Relaxed surfaces of YCaTa2N3O3 (R3)

Miller indices refer to the conventional cell with roughly a = 5.5 Å, c = 14.2 Å. A slab's termination, or an adsorbate's site, needn't be the most stable one. Unless it was free, the lattice is the bulk crystal's, which may come from another functional.

A (02-21) slab (10 Ca, 30 N, 30 O, 20 Ta and 10 Y atoms), relaxed in r2SCAN with the first 36 atoms held:
100
Lattice="9.8507 0 0 3.1593 10.7008 0 0 0 27.219" pbc="T T F"
N 8.276 2.203 11.611
N 9.856 7.553 11.611
Ta 6.856 0.884 11.82
Ta 8.436 6.234 11.82
O 6.551 5.163 11.953
O 8.13 10.513 11.953
O 0.93 3.098 12.428
Ca 1.858 5.268 12.411
O 2.51 8.448 12.428
Ca 3.438 10.619 12.411
O 5.603 2.418 12.713
O 7.183 7.769 12.713
Ta 4.924 4.363 12.964
Ta 6.504 9.713 12.964
N 2.695 0.906 13.123
N 4.275 6.256 13.123
N 7.332 0.213 13.587
Y 8.709 3.245 13.646
N 8.912 5.563 13.587
Y 10.289 8.596 13.646
N 3.351 3.657 13.992
N 4.93 9.007 13.992
Ta 1.931 2.338 14.201
Ta 3.511 7.689 14.201
O 9.896 1.267 14.334
O 11.476 6.617 14.334
Ca 5.204 1.372 14.791
O 5.856 4.552 14.808
Ca 6.783 6.722 14.791
O 7.435 9.903 14.808
O 10.529 3.872 15.093
O 12.108 9.223 15.093
Ta 8.27 0.467 15.344
Ta 9.849 5.817 15.344
N 7.621 2.36 15.503
N 9.2 7.71 15.503
O 6.387 0.623 7.488
O 8.128 6.07 7.61
O 2.447 5.611 7.875
Ca 3.264 7.681 8.034
N 4.141 3.143 8.194
N 5.658 8.516 8.305
Ta 4.982 1.459 8.406
Ta 6.63 6.836 8.444
Y 10.13 5.673 8.578
Y 8.245 0.539 8.677
O 3.302 9.92 8.716
N 8.887 2.618 8.886
N 10.633 7.855 8.855
N 5.265 5.682 9.025
N 3.687 0.327 9.169
Ta 3.496 4.623 9.168
Ta 5.134 10.081 9.428
O 1.618 4.074 9.797
O 5.877 1.751 10.051
Ca 6.902 3.846 10.08
Ca 8.43 9.207 10.063
O 7.363 7.176 10.156
O 3.074 7.041 10.274
O 1.274 1.221 10.396
Ta 9.9 2.904 10.416
Ta 11.334 8.245 10.551
N 9.116 4.87 10.674
N 10.776 10.194 10.661
Y 3.521 1.865 11.218
N 3.997 4.16 11.165
Y 5.152 7.042 11.193
N 5.428 9.404 11.19
N 2.307 1.513 16.023
Y 3.857 4.757 15.988
N 4.036 7.135 16.044
Y 5.454 9.793 15.992
N 8.386 5.075 16.509
N 10.074 10.404 16.549
Ta 8.558 9.1 16.728
O 4.906 2.733 16.79
Ta 6.859 3.733 16.752
O 6.662 8.127 16.785
O 11.175 6.032 16.943
Ca 9.844 3.069 17.136
Ca 11.789 8.231 17.111
O 9.406 0.771 17.23
O 5.652 5.344 17.416
O 4.254 0.072 17.514
Ta 3.24 1.87 17.606
N 2.511 3.714 17.913
Ta 4.864 7.085 17.995
N 4.368 9.125 18.107
N 7.527 2.958 18.307
N 8.926 8.439 18.444
Y 7.288 0.821 18.48
Y 8.169 6.321 18.512
Ta 1.836 5.343 18.615
Ta 0.554 0.078 18.724
N 3.249 6.596 18.906
N 2.178 1.02 19.087
Ca 6.704 9.434 19.209
O 6.277 7.231 19.322
O 9.972 5.299 19.378
O 8.851 0.016 19.778

A (02-21) slab (5 Ca, 15 N, 15 O, 10 Ta and 5 Y atoms), relaxed in r2SCAN with the first 19 atoms held:
50
Lattice="5.5787 0 0 -2.7893 9.4476 0 0 0 26.9164" pbc="T T F"
N 3.912 3.002 11.309
Ta 0 2.014 11.518
O 1.562 0.509 11.651
O 2.344 5.15 12.126
Ca 0 5.426 12.108
O 4.462 0.377 12.411
Ta 0 8.622 12.661
N -1.632 7.464 12.82
N 0.509 2.66 13.284
Y 2.789 3.122 13.344
N 1.123 7.314 13.689
Ta 2.789 6.326 13.898
O -1.228 4.821 14.031
O 2.344 0.015 14.506
Ca 0 0.29 14.488
O 1.673 4.689 14.791
Ta 0 3.487 15.041
N 3.947 2.328 15.2
N 3.299 6.972 15.665
O 0.433 1.58 7.269
N 0.95 8.523 8.002
Ta 5.379 0.036 8.132
Y 0.033 3.478 8.31
O 0.632 5.563 8.492
N 3.423 3.379 8.606
N -1.672 8.365 8.863
Ta -0.037 7.236 9.066
Ca 2.683 1.133 9.608
O 4.991 0.824 9.816
O -1.672 5.958 10.131
Ta 2.9 4.233 10.17
N 1.1 3.166 10.381
N 0.53 7.69 10.87
Y 2.849 8.005 10.934
Y 0.066 7.454 15.67
N 1.094 2.293 16.219
Ta 2.795 1.222 16.344
O 1.554 9.092 16.417
Ca 2.73 4.494 16.747
O -0.549 4.714 16.679
O -1.036 8.972 17.087
Ta 2.936 7.781 17.537
N 1.263 6.642 17.816
N 3.298 1.735 18.097
Y -0.057 1.84 18.213
Ta -0.098 5.425 18.363
N -1.559 6.589 18.681
Ca 0.299 8.888 18.904
O 2.573 9.176 18.928
O 0.305 3.8 19.229

A (01-12) slab (3 Ca, 9 N, 9 O, 6 Ta and 3 Y atoms), relaxed in r2SCAN with the first 10 atoms held:
30
Lattice="5.5787 0 0 0 5.6604 0 0 0 25.574" pbc="T T F"
O 5.133 0.147 11.623
N 3.299 3.061 11.627
Ca 2.789 0.404 11.723
Y 0 3.454 11.875
N 1.158 1.954 13.226
O 1.562 4.707 13.213
Ta 2.789 3.072 13.569
Ta 0 0.468 13.725
O 4.462 4.268 13.847
N 3.912 1.452 13.951
N 0.526 0.108 7.649
O 2.375 2.792 7.733
Ca 0.131 3.281 7.898
Y 2.657 0.642 7.98
O 4.436 1.893 9.286
N 3.889 4.783 9.255
Ta 5.567 0.242 9.465
Ta 2.776 3.284 9.685
O 1.71 1.303 9.904
N 1.09 4.166 9.977
N 0.569 0.234 15.629
O 2.329 3.249 15.651
Ca 5.52 3.25 15.691
Y 2.9 0.545 15.94
O 4.347 1.844 17.243
N 4.131 4.707 17.26
Ta 0.117 0.277 17.448
Ta 2.708 3.343 17.523
O 1.695 1.599 17.729
N 1.33 4.486 18.036

A (0001) slab (6 Ca, 18 N, 18 O, 12 Ta and 6 Y atoms), relaxed in r2SCAN with the first 28 atoms held:
60
Lattice="5.5787 0 0 0 9.6626 0 0 0 29.2639" pbc="T T F"
O 1.673 0.452 12.305
O 4.351 1.223 12.305
O 2.344 3.157 12.305
O 4.462 5.283 12.305
O 1.562 6.054 12.305
O 5.133 7.988 12.305
Ca 0 3.221 12.573
Ca 2.789 8.052 12.573
Ta 2.789 1.61 13.765
Ta 0 6.442 13.765
N 1.123 1.985 14.703
N 3.947 2.867 14.703
N 0.509 4.811 14.703
N 3.912 6.816 14.703
N 1.158 7.698 14.703
N 3.299 9.642 14.703
Y 0 0 15.168
Y 2.789 4.831 15.168
Ta 0 3.221 15.817
Ta 2.789 8.052 15.817
O 5.133 1.546 16.959
O 1.673 3.673 16.959
O 4.351 4.444 16.959
O 2.344 6.378 16.959
O 4.462 8.504 16.959
O 1.562 9.275 16.959
Ca 2.789 1.61 17.228
Ca 0 6.442 17.228
O 0.711 3.477 7.424
O 3.231 8.361 7.504
Ca 4.928 0.092 8.028
Ca 2.698 4.166 8.065
O 3.867 2.088 8.284
Ta 5.526 3.023 9.075
Ta 2.683 8.056 9.245
N 0.817 8.282 9.818
N 0.589 1.393 9.876
N 3.26 6.375 9.924
N 1.217 4.314 10.016
N 4.059 3.781 10.165
N 3.781 9.317 10.169
Y 2.835 1.708 10.497
Y 5.513 6.233 10.555
Ta 2.756 4.801 11.209
Ta 0.007 9.594 11.198
Ta 5.463 0.141 18.482
Ta 2.833 4.617 18.561
N 3.744 0.49 19.073
N 1.028 5.111 19.325
N 3.853 6.149 19.3
Y 2.715 8.168 19.325
N 0.965 1.488 19.381
N 0.416 8.116 19.43
N 3.434 3.192 19.614
Ta 5.497 6.356 20.244
Ta 2.472 1.417 20.523
Y 0.068 3.399 20.744
O 2.521 9.32 21.158
O 1.672 2.502 21.823
O 5.334 5.331 21.773

A (01-15) slab (10 Ca, 30 N, 30 O, 20 Ta and 10 Y atoms), relaxed in r2SCAN with the first 38 atoms held:
100
Lattice="9.71 0 0 -3.2051 10.6871 0 0 0 27.3894" pbc="T T F"
Ca 0.236 0.071 11.438
Ca -1.367 5.414 11.438
N 3.759 2.867 11.482
N 2.157 8.211 11.482
Ta 4.996 4.41 11.829
Ta 3.393 9.754 11.829
O 7.808 0.711 12.205
O 6.205 6.055 12.205
N 2.722 0.285 12.486
N 1.119 5.628 12.486
O 6.399 3.085 12.591
O 4.796 8.428 12.591
Y 2.014 3.516 12.878
Y 0.411 8.86 12.878
Ta 8.38 2.513 13.276
Ta 6.778 7.857 13.276
N 0.494 1.852 13.459
N -1.108 7.195 13.459
O 4.027 4.585 13.655
O 2.424 9.928 13.655
Ca 5.138 1.541 13.856
N -1.048 4.338 13.9
Ca 3.535 6.884 13.856
N -2.651 9.681 13.9
Ta 1.791 0.537 14.246
Ta 0.188 5.881 14.246
O 3 2.181 14.623
O 1.397 7.525 14.623
N 7.624 1.755 14.904
N 6.021 7.098 14.904
O 1.591 4.555 15.009
O -0.012 9.898 15.009
Y 6.916 4.986 15.296
Y 5.313 10.33 15.296
Ta 3.572 3.983 15.693
Ta 1.97 9.327 15.693
N 5.396 3.322 15.877
N 3.794 8.666 15.877
O 5.106 4.463 7.439
O 3.632 9.945 7.398
O -0.431 8.084 7.821
N 1.395 2.954 7.857
Y 1.811 0.795 8.071
Y 0.331 6.105 8.121
N -1.248 4.393 8.254
Ta 6.572 4.9 8.449
N -2.743 9.692 8.371
Ta 5.076 10.299 8.478
Ca 3.226 4.313 8.785
O 2.261 6.773 8.804
Ca 1.995 9.194 8.803
N 8.539 1.452 8.925
N 6.626 6.808 8.863
O 3.591 0.194 9.049
Ta 0.001 3.118 9.12
Ta -1.804 8.168 9.175
O 1.062 4.681 9.888
N 6.048 4.162 10.11
N 4.405 9.506 10.082
O 1.557 1.449 10.169
O -0.261 7.033 10.151
Y 6.926 2.042 10.54
Y 5.117 7.38 10.562
Ta 3.46 1.063 10.884
Ta 1.828 6.386 10.856
N 3.664 5.679 11.022
N 5.337 0.411 11.086
O -2.475 8.49 11.063
O -0.893 3.11 11.178
O -0.757 6.057 15.985
O 0.821 0.853 16.102
Ca 0.143 3.169 16.089
Ca -1.469 8.214 16.089
N 5.47 0.425 16.421
N 3.809 5.786 16.375
Ta 6.661 2.119 16.797
Ta 5.02 7.326 16.828
O 7.824 3.695 17.005
O 6.203 9.056 17.077
N 2.872 3.05 17.285
O 6.572 6.147 17.445
N 1.412 8.453 17.358
O 8.205 0.665 17.553
Ta 0.494 0.211 17.883
Y 3.868 1.033 17.942
N -1.086 9.809 17.95
Y 2.077 6.298 18.032
N 0.516 4.448 18.11
O 5.658 2.226 18.444
Ta -1.335 5.421 18.39
Ca 3.421 9.755 18.429
O 4.03 7.533 18.466
Ta 0.233 8.774 18.83
Ta 1.807 3.375 18.853
Ca 5.337 4.527 19.003
N 1.165 1.5 19.077
N -0.187 6.944 19.109
O 1.404 10.148 19.52
O 2.972 4.714 19.559
N 7.451 4.776 19.745

A (10-14) slab (8 Ca, 24 N, 24 O, 16 Ta and 8 Y atoms), relaxed in r2SCAN with the first 32 atoms held:
80
Lattice="7.9474 0 0 0 11.1574 0 0 0 26.6184" pbc="T T F"
Y 6.376 2.789 11.705
Y 6.376 8.368 11.705
Ta 4.249 0 11.899
Ca 2.246 2.789 11.922
Ta 4.249 5.579 11.899
Ca 2.246 8.368 11.922
Ta 0.115 0 12.122
N 6.12 5.07 12.093
Ta 0.115 5.579 12.122
N 6.12 10.648 12.093
O 2.141 0.445 12.177
O 2.141 6.024 12.177
N 7.696 1.632 13.232
N 7.696 7.211 13.232
O 3.708 4.017 13.309
O 3.708 9.596 13.309
N 0.464 4.456 13.749
N 0.464 10.035 13.749
O 4.333 1.116 13.761
O 4.333 6.695 13.761
Y 2.345 0 14.534
Y 2.345 5.579 14.534
Ta 0.218 2.789 14.728
Ta 0.218 8.368 14.728
Ca 6.162 0 14.751
Ca 6.162 5.579 14.751
N 2.089 2.28 14.923
N 2.089 7.859 14.923
Ta 4.031 2.789 14.951
O 6.057 3.235 15.006
Ta 4.031 8.368 14.951
O 6.057 8.813 15.006
O 4.285 9.675 7.797
O 4.529 1.316 8.124
N 0.538 4.635 8.286
O 4.265 6.579 8.271
N 0.517 10.403 8.286
Y 2.73 11.089 8.539
Ca 6.111 11.049 8.904
N 2.175 8.078 9.141
Ta 4.167 8.296 9.085
N 2.188 2.272 9.183
Ta 0.361 3.06 9.184
Ca 6.174 5.596 9.201
Y 2.216 5.801 9.22
Ta 0.377 8.818 9.161
O 6.22 3.218 9.335
O 6.337 8.562 9.304
Ta 4.12 2.67 9.406
N 3.807 4.5 10.3
O 0.019 6.621 10.413
N 3.838 10.072 10.381
O 7.649 1.203 10.503
N 4.434 1.782 11.036
O 0.488 3.854 10.953
N 4.48 7.268 10.963
O 0.432 9.427 10.988
N 3.839 4.493 15.923
O 7.584 6.793 16.003
N 3.819 10.153 15.971
O 7.667 1.088 16.079
O 0.27 3.812 16.59
O 0.271 9.462 16.563
N 4.33 1.759 16.716
N 4.262 7.451 16.745
Y 6.306 2.973 17.44
Y 6.289 8.48 17.359
Ta 4.088 0.057 17.481
Ta 4.083 5.455 17.535
O 1.989 5.929 17.471
Ca 1.988 8.293 17.513
Ca 2.045 2.836 17.719
Ta 0.003 5.907 17.657
Ta 7.916 0.243 17.776
N 6.048 5.218 17.758
O 2.139 0.027 18.041
N 5.958 10.715 18
N 7.858 7.452 18.62
N 7.865 1.826 18.654
O 3.604 4.115 18.725
